Relaxed structures from a DFT study of atomic H adsorbed on bare monoclinic WO3(001)

They can include metastable forms and reference structures, such as a clean host or a free molecule. Learned potentials proposed many of the starting structures, and made any amorphous part.

A slab (HO96W32, net moment 1 μB), relaxed in r2SCAN+rVV10 with the first 64 atoms held:
129
Lattice="10.4162 0 0 -0.0416 10.4161 0 0 0 33" pbc="T T F"
O 4.424 1.112 5
O 9.318 1.441 5.007
O 9.612 6.32 5
O 4.089 6.649 5.007
W 4.149 1.048 6.661
W 9.277 1.123 6.662
O 8.126 4.812 6.746
O 2.88 4.854 6.699
W 4.048 6.331 6.662
W 9.336 6.256 6.661
O 2.897 10.02 6.746
O 8.067 10.062 6.699
O 2.665 2.281 6.782
O 5.561 5.127 6.781
O 7.852 7.489 6.782
O 0.332 10.335 6.781
O 7.856 2.3 7.171
O 0.109 2.528 7.24
O 5.28 2.561 7.194
O 0.368 5.108 7.168
O 2.628 7.508 7.171
O 5.297 7.737 7.24
O 0.051 7.769 7.194
O 5.555 10.316 7.168
W 1.564 3.659 7.407
W 6.673 3.763 7.408
W 6.751 8.867 7.407
W 1.444 8.971 7.408
O 9.296 0.739 8.964
O 3.805 1.02 8.976
O 4.067 5.947 8.964
O 8.992 6.228 8.976
O 1.916 3.687 9.095
O 6.723 4.072 9.104
O 7.103 8.895 9.095
O 1.494 9.28 9.104
W 4.215 0.994 10.665
W 9.344 1.102 10.664
O 0.459 2.131 10.727
O 5.624 2.179 10.667
O 8.207 2.538 10.728
O 0.05 4.708 10.725
W 9.402 6.202 10.665
W 4.115 6.31 10.664
O 5.646 7.339 10.727
O 0.395 7.387 10.667
O 2.978 7.746 10.728
O 5.237 9.916 10.725
O 3.039 2.491 11.233
O 5.211 4.751 11.222
O 2.626 5.152 11.223
O 8.226 7.699 11.233
O -0.018 9.959 11.222
O 7.813 10.36 11.223
W 1.601 3.622 11.293
W 6.707 3.693 11.293
O 7.883 5.107 11.284
W 6.788 8.83 11.293
W 1.478 8.902 11.293
O 2.654 10.315 11.284
O 4.554 1.029 12.857
O 9.432 1.367 12.868
O 9.741 6.237 12.857
O 4.203 6.575 12.868
O 6.733 3.254 12.978
O 1.216 3.589 12.99
O 1.502 8.457 12.977
O 6.401 8.801 12.99
W 9.47 0.93 14.552
W 4.156 0.977 14.551
O 2.732 2.131 14.64
O 3.08 4.717 14.582
O 8.323 4.672 14.612
O 5.749 5.086 14.626
W 4.243 6.135 14.553
W 9.345 6.188 14.552
O 7.921 7.342 14.63
O 3.097 9.873 14.578
O 8.258 9.931 14.576
O 0.516 10.296 14.62
O 7.97 2.09 15.11
O 5.297 2.487 15.143
O 0.502 5.135 15.092
O 2.743 7.292 15.11
O 0.072 7.702 15.147
O 5.678 10.336 15.119
O 0.134 2.455 15.16
W 6.816 3.512 15.189
W 1.547 3.625 15.187
O 5.325 7.659 15.166
W 1.596 8.722 15.173
W 6.737 8.83 15.185
O 9.482 0.601 16.733
O 3.813 0.858 16.743
O 4.268 5.791 16.742
O 9.058 6.076 16.743
O 1.898 3.617 16.89
O 6.887 3.878 16.892
O 7.132 8.791 16.88
O 1.701 9.126 16.863
W 4.147 0.897 18.433
W 9.508 0.86 18.439
W 4.27 6.057 18.447
W 9.472 6.215 18.413
O 0.503 7.305 18.422
O 5.657 2.016 18.603
O 0.478 2.077 18.746
O 8.347 2.395 18.682
O 3.156 7.561 18.668
O 5.347 9.89 18.693
O 0.087 4.736 18.836
O 5.743 7.204 18.778
O 3.116 2.347 19.03
O 0.173 9.902 19.016
O 5.376 4.652 19.072
O 2.81 5.034 19.055
O 8.377 7.579 19.071
O 8.012 10.264 19.06
W 6.812 3.359 19.173
W 1.625 3.545 19.226
O 7.918 5.129 19.25
W 1.679 8.699 19.152
W 6.807 8.779 19.193
O 2.837 10.186 19.219
H 7.247 5.804 19.45
O 6.807 3.089 20.837
O 1.555 8.303 20.786
O 1.46 3.507 20.901
O 6.607 8.768 20.867
